Relaxed surfaces of BaWO4 (I41/a)

Miller indices refer to the conventional cell with roughly a = 5.6 Å, c = 12.8 Å. A slab's termination, or an adsorbate's site, needn't be the most stable one. Unless it was free, the lattice is the bulk crystal's, which may come from another functional.

A (114) slab (10 Ba, 40 O and 10 W atoms), relaxed in r2SCAN:
60
Lattice="7.9811 0 0 3.9906 10.1943 0 0 0 30.2976" pbc="T T F"
O 8.138 8.895 8.109
W 7.254 8.782 9.612
Ba 10.908 8.892 9.563
O 5.659 9.684 9.666
O 3.707 1.871 9.799
O 6.943 7.07 9.898
O 6.604 1.269 10.197
O 3.172 6.405 10.427
Ba 1.223 1.939 10.763
W 5.131 2.147 10.807
O 5.474 3.872 10.774
O 8.514 9.294 10.8
O 2.391 4.047 11.992
W 2.871 5.772 12.047
Ba 6.847 5.665 12.106
O 3.599 8.994 12.175
O 4.687 1.682 12.487
O 9.446 6.662 12.685
O 7.542 3.016 12.796
O 6.378 8.258 12.759
O 1.515 0.739 13.15
O 4.314 5.959 13.1
W 4.986 9.225 13.276
Ba 8.974 9.255 13.354
Ba 3.054 2.647 14.468
W 7.065 2.563 14.452
O 6.671 0.826 14.567
O 7.491 5.846 14.794
O 5.639 3.535 14.926
O 4.55 8.704 14.925
O 3.432 0.009 15.373
O 2.342 5.179 15.371
O 8.471 2.868 15.504
O 9.291 7.888 15.731
Ba 4.928 6.067 15.83
W 8.897 6.15 15.845
Ba 10.978 9.652 16.944
W 6.985 9.683 17.022
O 6.466 7.974 17.148
O 3.668 2.754 17.198
O 1.603 0.455 17.539
O 8.42 5.697 17.502
O 6.517 2.051 17.613
O 3.294 7.031 17.811
O 8.373 9.914 18.122
Ba 9.115 3.049 18.191
W 5.11 2.941 18.25
O 5.59 4.667 18.306
O 2.508 4.841 19.524
W 2.85 6.567 19.491
Ba 6.758 6.774 19.535
O 11.439 9.614 19.497
O 4.809 2.308 19.87
O 9.358 7.445 20.1
O 1.038 1.643 20.4
O 4.274 6.842 20.499
O 6.313 9.224 20.631
Ba 9.045 10.016 20.734
W 4.718 10.125 20.685
O 11.815 10.012 22.189

A (213) slab (10 Ba, 40 O and 10 W atoms), relaxed in r2SCAN:
60
Lattice="7.4933 0 0 2.1252 12.439 0 0 0 26.5269" pbc="T T F"
O 1.664 1.09 7.531
O 9.211 11.154 7.902
O 6.395 10.425 7.975
O 5.059 0.765 8.267
Ba 3.882 9.86 8.307
W 7.632 11.523 8.617
W 1.848 1.12 9.243
O 1.913 8.531 9.645
O 2.915 2.51 9.706
Ba 5.496 2.85 9.746
O 4.477 11.922 9.818
O 0.254 1.49 9.985
O 4.502 5.421 10.115
O 7.191 6.348 10.098
O 5.052 8.308 10.246
O 7.743 11.37 10.415
Ba 1.87 4.892 10.489
W 5.595 6.688 10.774
W 1.917 8.581 11.404
O 7.087 3.927 11.73
O 2.984 9.932 11.895
Ba 5.661 10.563 11.929
O 2.533 6.986 11.951
O 7.782 8.826 12.105
O 5.111 1.76 12.205
Ba 7.247 0.004 12.304
O 2.445 0.704 12.505
O 2.915 3.615 12.572
O 5.626 6.626 12.562
W 3.54 2.003 13.022
W 7.196 3.844 13.505
O 7.821 2.232 13.955
O 8.291 5.143 14.022
O 7.235 11.66 13.965
Ba 3.49 5.843 14.223
O 5.625 4.087 14.322
O 5.08 9.46 14.422
Ba 7.201 7.723 14.598
O 2.385 8.354 14.632
O 2.835 11.3 14.576
O 3.649 1.92 14.797
W 3.451 9.705 15.123
W 7.266 11.598 15.753
Ba 1.373 0.955 16.038
O 5.118 6.916 16.112
O 7.809 9.979 16.281
O 6.234 0.426 16.412
O 5.67 11.938 16.428
O 2.989 4.357 16.541
O 8.384 6.364 16.709
Ba 5.24 2.997 16.781
O 7.821 3.337 16.821
O 3.456 9.755 16.882
W 1.395 4.727 17.284
W 5.229 6.763 17.91
Ba 1.487 8.426 18.22
O 5.677 5.082 18.26
O 3.651 7.132 18.625
O 6.466 7.861 18.552
O 1.579 4.757 18.996
